Relaxed structures: P-3m1 PtSe2(0001) on Pmn21 Cu2HgSiS4(010)

4 cells of PtSe2(0001) on 1 of Cu2HgSiS4(010), with [1-100] along [001]; the film is strained by +1.6% and −3.3% in the plane and +1.6% along its normal. The learned potential PET-MAD placed the film on the substrate, for up to three pairs of terminations. DFT then relaxed up to 6 Å on each side of the interface, with the rest of the substrate held and the rest of the film rigid, and the same atoms of each slab alone.

The interface (16 Cu, 8 Hg, 12 Pt, 32 S, 24 Se and 8 Si atoms), relaxed in r2SCAN+rVV10:
100
Lattice="6.249 0 0 0 7.58 0 0 0 53.76" pbc="T T F"
S 5.369 1.705 7.185
S 5.364 5.898 7.177
S 2.037 0.006 7.816
Cu 3.298 1.817 7.949
Cu 3.294 5.772 7.943
Si 6.166 0.009 8.187
Hg 6.185 3.809 8.363
S 2.499 3.794 8.579
Hg 3.177 0.004 10.274
S 5.726 0.001 10.311
Si 3.098 3.795 10.637
S 5.227 3.791 10.795
Cu 0.001 1.874 11.494
Cu 0.004 5.706 11.491
S 2.275 2.069 11.604
S 2.279 5.523 11.603
S 5.402 1.689 13.629
S 5.402 5.891 13.629
Cu 3.132 1.909 13.726
Cu 3.132 5.671 13.726
S 2.106 0 14.457
Si 6.225 0 14.654
Hg 0.042 3.79 14.838
S 2.578 3.79 14.907
S 5.702 0 16.735
Hg 3.166 0 16.805
Si 3.1 3.79 16.989
S 5.23 3.79 17.186
Cu 0.008 1.881 17.917
Cu 0.008 5.699 17.917
S 2.277 2.101 18.014
S 2.277 5.479 18.014
S 5.402 1.689 20.049
S 5.402 5.891 20.049
Cu 3.132 1.909 20.145
Cu 3.132 5.671 20.145
S 2.106 0 20.876
Si 6.225 0 21.074
Hg 0.042 3.79 21.258
S 2.578 3.79 21.327
Hg 3.166 0 23.225
S 5.702 0 23.155
Si 3.1 3.79 23.408
S 5.23 3.79 23.606
Cu 0.008 1.881 24.337
Cu 0.008 5.699 24.337
S 2.277 2.101 24.433
S 2.277 5.479 24.433
S 5.427 1.688 26.489
Cu 3.166 1.893 26.545
Cu 3.166 5.684 26.545
S 5.426 5.891 26.488
S 2.119 7.579 27.244
Si 0.002 -0.001 27.518
Hg 0.078 3.791 27.695
S 2.608 3.789 27.656
Hg 3.187 0 29.569
S 5.721 7.578 29.623
Si 3.093 3.789 29.742
S 5.237 3.788 30.034
Cu 0.073 1.926 30.712
S 2.328 2.08 30.73
S 2.329 5.498 30.73
Cu 0.074 5.65 30.712
Se 6.191 1.873 33.204
Se 6.191 5.704 33.204
Se 3.164 3.789 33.279
Se 3.149 7.578 33.256
Pt 0.994 3.788 34.502
Pt 0.994 7.579 34.527
Pt 4.113 1.889 34.596
Pt 4.113 5.687 34.596
Se 1.977 5.673 35.85
Se 1.976 1.904 35.85
Se 5.151 3.789 35.875
Se 5.162 7.579 35.903
Se 6.084 1.893 38.637
Se 2.959 3.788 38.637
Se 6.084 5.683 38.637
Se 2.959 7.578 38.637
Pt 3.971 1.894 39.962
Pt 0.846 3.789 39.962
Pt 3.971 5.684 39.962
Pt 0.846 7.579 39.962
Se 4.983 -0.001 41.286
Se 1.859 1.895 41.286
Se 4.983 3.789 41.286
Se 1.859 5.684 41.286
Se 5.928 1.889 44.009
Se 2.804 3.783 44.009
Se 5.928 5.678 44.009
Se 2.804 7.573 44.009
Pt 3.81 1.888 45.318
Pt 0.686 3.783 45.318
Pt 3.81 5.678 45.318
Pt 0.686 7.573 45.318
Se 1.695 1.888 46.649
Se 4.819 3.783 46.649
Se 1.695 5.678 46.649
Se 4.819 7.573 46.649

The strained slab of P-3m1 PtSe2(0001) alone (12 Pt and 24 Se atoms), relaxed in r2SCAN+rVV10:
36
Lattice="6.249 0 0 0 7.58 0 0 0 26.88" pbc="T T F"
Se 6.229 1.893 6.756
Se 3.104 3.788 6.756
Se 6.229 5.683 6.756
Se 3.104 7.578 6.756
Pt 4.113 1.893 8.084
Pt 0.989 3.788 8.084
Pt 4.113 5.683 8.084
Pt 0.989 7.578 8.084
Se 1.995 1.892 9.391
Se 5.119 3.787 9.391
Se 1.995 5.682 9.391
Se 5.119 7.577 9.391
Se 2.934 0.003 12.112
Se 6.058 1.898 12.112
Se 2.934 3.793 12.112
Se 6.058 5.688 12.112
Pt 0.821 0.004 13.437
Pt 3.945 1.899 13.437
Pt 0.821 3.794 13.437
Pt 3.945 5.689 13.437
Se 4.958 0.005 14.761
Se 1.833 1.9 14.761
Se 4.958 3.795 14.761
Se 1.833 5.69 14.761
Se 5.903 1.894 17.484
Se 2.778 3.789 17.484
Se 5.903 5.684 17.484
Se 2.778 7.579 17.484
Pt 3.785 1.893 18.793
Pt 0.66 3.788 18.793
Pt 3.785 5.683 18.793
Pt 0.66 7.578 18.793
Se 1.669 1.894 20.124
Se 4.794 3.789 20.124
Se 1.669 5.684 20.124
Se 4.794 7.579 20.124
